Relaxed crystal structures

K2PbSnSb2 (P3m1), relaxed in r2SCAN+rVV10:
{"group": "P3m1", "cell": {"a": 4.449, "c": 12.807}, "sites": [["Sn", "1a", 0, 0, 0], ["K", "1c", "2/3", "1/3", 0.2037], ["Sb", "1b", "1/3", "2/3", 0.3885], ["Pb", "1a", 0, 0, 0.5042], ["K", "1b", "1/3", "2/3", 0.7043], ["Sb", "1c", "2/3", "1/3", 0.8903]]}

K3Sn2GeSb3 (P3m1), relaxed in r2SCAN+rVV10:
{"group": "P3m1", "cell": {"a": 4.285, "c": 19.587}, "sites": [["Ge", "1a", 0, 0, 0], ["K", "1c", "2/3", "1/3", 0.1233], ["Sb", "1b", "1/3", "2/3", 0.2541], ["Sn", "1c", "2/3", "1/3", 0.3286], ["K", "1b", "1/3", "2/3", 0.4628], ["Sb", "1a", 0, 0, 0.5935], ["Sn", "1b", "1/3", "2/3", 0.668], ["K", "1a", 0, 0, 0.8023], ["Sb", "1c", "2/3", "1/3", 0.9342]]}

K2SnGeSb2 (R3m), relaxed in r2SCAN+rVV10:
{"group": "R3m", "cell": {"a": 4.244, "c": 39.043}, "sites": [["Ge", "3a", 0, 0, 0], ["K", "3a", 0, 0, 0.3954], ["Sb", "3a", 0, 0, 0.7948], ["Sn", "3a", 0, 0, 0.4992], ["K", "3a", 0, 0, 0.9002], ["Sb", "3a", 0, 0, 0.3001]]}
